Relaxed surfaces of MnN (Fm-3m)

Miller indices refer to the conventional cell with roughly a = 4.1 Å. A slab's termination, or an adsorbate's site, needn't be the most stable one. Unless it was free, the lattice is the bulk crystal's, which may come from another functional.

A (100) slab (6 Mn and 6 N atoms), relaxed in r2SCAN:
12
Lattice="2.9755 0 0 0 2.9755 0 0 0 24.6489" pbc="T T F"
Mn 0 0 7.207
N 1.488 1.488 7.21
Mn 1.488 1.488 9.23
N 0 0 9.281
Mn 0 0 11.3
N 1.488 1.488 11.285
Mn 1.488 1.488 13.349
N 0 0 13.364
Mn 0 0 15.419
N 1.488 1.488 15.368
N 0 0 17.439
Mn 1.488 1.488 17.442

A (310) slab (32 Mn and 32 N atoms, net moment 0.1 μB), relaxed in r2SCAN:
64
Lattice="4.1476 0 0 0 13.3068 0 0 0 24.9254" pbc="T T F"
N 0 12.857 7.244
Mn 2.074 12.884 7.246
Mn 0 8.163 7.847
Mn 0 1.416 7.858
N 2.074 1.45 7.913
N 2.074 8.114 7.85
Mn 2.074 3.36 8.486
Mn 2.074 9.947 8.466
N 0 10.03 8.52
N 0 3.321 8.556
Mn 0 11.99 8.997
Mn 0 5.229 9.135
N 2.074 11.95 9.097
N 2.074 5.227 9.211
Mn 2.074 7.245 9.622
N 0 7.231 9.751
N 0 0.665 9.902
Mn 2.074 0.702 9.871
Mn 0 2.657 10.536
Mn 0 9.341 10.467
N 2.074 9.311 10.5
N 2.074 2.655 10.597
N 0 11.322 11.127
Mn 2.074 11.313 11.109
N 0 4.62 11.211
Mn 2.074 4.642 11.163
Mn 0 6.638 11.739
N 2.074 6.624 11.754
Mn 0 13.278 11.796
N 2.074 13.291 11.797
N 0 8.643 12.404
Mn 2.074 8.627 12.388
N 0 2.003 12.521
Mn 2.074 2.018 12.538
Mn 0 10.674 13.13
N 2.074 10.661 13.128
Mn 0 4.007 13.186
N 2.074 4.021 13.172
N 0 6.025 13.715
Mn 2.074 6.003 13.763
N 0 12.63 13.798
Mn 2.074 12.639 13.816
N 2.074 7.99 14.329
N 2.074 1.334 14.425
Mn 0 7.988 14.39
Mn 0 1.304 14.459
N 0 9.981 15.024
Mn 2.074 9.943 15.054
N 0 3.415 15.174
Mn 2.074 3.401 15.303
N 2.074 5.418 15.714
Mn 0 5.417 15.79
N 2.074 12.002 15.829
Mn 0 11.962 15.929
N 0 0.615 16.405
N 0 7.324 16.369
Mn 2.074 7.286 16.439
Mn 2.074 0.698 16.46
N 2.074 9.196 17.013
Mn 0 2.482 17.079
N 2.074 2.531 17.075
Mn 0 9.229 17.067
N 0 11.095 17.682
Mn 2.074 11.068 17.68

A (511) slab (26 Mn and 26 N atoms), relaxed in r2SCAN:
52
Lattice="5.9084 0 0 -1.5839 7.6786 0 0 0 24.802" pbc="T T F"
N -0.061 7.109 7.293
Mn 1.326 5.822 7.613
Mn 4.481 5.8 7.653
N -0.034 4.42 8.026
N 2.907 4.553 7.994
Mn 1.47 3.088 8.332
Mn 4.4 3.089 8.347
N -0.017 1.749 8.819
N 2.953 1.74 8.844
Mn 1.489 0.294 8.948
Mn 4.422 0.362 9.124
N 1.426 6.606 9.58
N 4.346 6.613 9.557
Mn -0.028 5.111 10.022
Mn 2.912 5.148 9.965
N 1.467 3.717 10.477
N 4.409 3.717 10.47
Mn 0.009 2.279 10.793
Mn 2.943 2.296 10.811
N 1.489 0.903 11.185
N 4.452 0.91 11.237
Mn 1.4 7.177 11.549
Mn 4.369 7.168 11.566
N -0.048 5.74 11.992
N 2.914 5.731 11.982
Mn 1.467 4.304 12.416
Mn 4.399 4.301 12.391
N 0.005 2.865 12.814
N 2.951 2.874 12.825
Mn 1.497 1.437 13.241
Mn 4.466 1.427 13.258
N 0.053 0.023 13.622
N 2.998 0.016 13.569
Mn -0.052 6.325 14.014
Mn 2.923 6.309 13.996
N 1.457 4.888 14.337
N 4.399 4.888 14.33
Mn -0.015 3.494 14.785
Mn 2.954 3.456 14.842
N 4.44 1.999 15.226
N 1.52 1.991 15.25
Mn 3.028 0.564 15.682
Mn 0.052 0.632 15.859
N -0.025 6.856 15.988
N 2.913 6.865 15.963
Mn 1.466 5.516 16.46
Mn 4.396 5.517 16.475
N 2.959 4.052 16.812
N -0.009 4.185 16.781
Mn 1.385 2.804 17.153
Mn 4.54 2.783 17.193
N 0.018 1.496 17.513

A (211) slab (28 Mn and 28 N atoms, net moment 5 μB), relaxed in r2SCAN:
56
Lattice="5.951 0 0 0 7.2537 0 0 0 26.1894" pbc="T T F"
N 4.463 3.208 7.218
N 1.488 2.046 7.366
Mn 1.488 0.134 7.573
Mn 4.463 5.058 7.954
Mn 3.126 2.381 8.108
Mn 5.801 2.381 8.108
N 0.17 6.085 8.103
N 2.806 6.085 8.103
Mn 1.488 4.822 8.887
N 4.463 1.149 9.011
N 0.107 3.47 9.693
N 2.868 3.47 9.693
Mn 3.043 7.14 9.726
Mn 5.884 7.14 9.726
Mn 4.463 2.391 10.543
Mn 1.488 2.33 10.57
N 1.488 6.028 10.579
N 4.463 5.952 10.665
N 0.034 1.12 11.369
N 2.941 1.12 11.369
Mn 2.979 4.737 11.388
Mn 5.948 4.737 11.388
N 4.463 3.533 12.22
N 1.488 3.586 12.237
Mn 4.463 7.123 12.228
Mn 1.488 7.164 12.25
Mn 0 2.302 13.095
Mn 2.975 2.302 13.095
N 0 5.929 13.095
N 2.975 5.929 13.095
Mn 4.463 4.694 13.939
N 4.463 1.018 13.952
N 1.488 1.071 13.969
Mn 1.488 4.735 13.961
N 3.01 3.484 14.821
N 5.917 3.484 14.821
Mn 0.003 7.121 14.801
Mn 2.972 7.121 14.801
N 1.488 5.905 15.524
Mn 1.488 2.213 15.646
Mn 4.463 2.274 15.619
N 4.463 5.83 15.61
N 3.083 1.134 16.497
N 5.844 1.134 16.497
Mn 0.067 4.718 16.463
Mn 2.908 4.718 16.463
N 1.488 3.455 17.178
Mn 4.463 7.035 17.302
Mn 0.15 2.223 18.082
Mn 2.825 2.223 18.082
N 3.145 5.773 18.087
N 5.781 5.773 18.087
Mn 1.488 6.799 18.235
Mn 4.463 4.47 18.617
N 4.463 2.558 18.824
N 1.488 1.395 18.971

A (310) slab (16 Mn and 16 N atoms), relaxed in r2SCAN:
32
Lattice="4.1476 0 0 0 6.6534 0 0 0 24.2601" pbc="T T F"
N 0 6.167 7.209
Mn 2.074 6.206 7.2
Mn 0 1.392 7.816
N 2.074 1.428 7.879
N 0 3.285 8.549
Mn 2.074 3.299 8.477
Mn 0 5.306 8.965
N 2.074 5.279 9.083
Mn 2.074 0.68 9.843
N 0 0.643 9.867
Mn 0 2.677 10.486
N 2.074 2.662 10.552
N 0 4.655 11.099
Mn 2.074 4.653 11.115
Mn 0 6.623 11.757
N 2.074 6.637 11.79
N 0 2.013 12.471
Mn 2.074 2.027 12.504
Mn 0 3.997 13.147
N 2.074 3.995 13.163
N 0 5.988 13.709
Mn 2.074 5.972 13.775
Mn 0 1.317 14.418
N 2.074 1.353 14.394
N 0 3.371 15.178
Mn 2.074 3.344 15.296
N 2.074 5.364 15.713
Mn 0 5.351 15.785
N 0 0.569 16.383
Mn 2.074 0.605 16.445
Mn 0 2.444 17.061
N 2.074 2.483 17.052

A (511) slab (26 Mn and 26 N atoms), relaxed in r2SCAN:
52
Lattice="5.9084 0 0 -1.5839 7.6786 0 0 0 24.802" pbc="T T F"
Mn 4.374 7.259 7.224
N 2.945 6.017 7.63
N -0.104 6.042 7.661
Mn 1.418 4.785 7.927
Mn 4.374 4.706 7.988
N -0.035 3.388 8.441
N 2.9 3.384 8.442
Mn 1.458 1.987 8.723
Mn 4.379 2.025 8.747
N -0.01 0.602 8.985
N 2.933 0.661 9.242
Mn -0.036 6.815 9.52
Mn 2.82 6.838 9.452
N 1.418 5.417 10.053
N 4.372 5.402 10.065
Mn -0.04 3.978 10.408
Mn 2.91 3.992 10.413
N 1.454 2.589 10.875
N 4.413 2.582 10.866
Mn 0.002 1.15 11.177
Mn 2.96 1.169 11.18
N 2.857 7.419 11.524
N -0.09 7.424 11.566
Mn 1.417 6.01 11.976
Mn 4.351 6.004 11.964
N -0.034 4.567 12.407
N 2.903 4.569 12.398
Mn 1.452 3.127 12.829
Mn 4.426 3.133 12.841
N 2.96 1.713 13.239
N 0.012 1.718 13.28
Mn 1.493 0.289 13.625
Mn 4.451 0.308 13.628
N 1.415 6.548 13.93
N 4.364 6.555 13.939
Mn -0.041 5.145 14.392
Mn 2.909 5.159 14.397
N 4.405 3.735 14.74
N 1.451 3.719 14.752
Mn 2.905 2.322 15.286
Mn 0.049 2.299 15.353
N 1.52 0.797 15.563
N 4.462 0.857 15.821
Mn 1.411 7.15 16.082
Mn 4.398 7.113 16.059
N -0.031 5.753 16.364
N 2.903 5.75 16.364
Mn 4.403 4.432 16.817
Mn 1.451 4.353 16.879
N 2.972 3.097 17.146
N -0.077 3.121 17.175
Mn 4.403 1.879 17.581
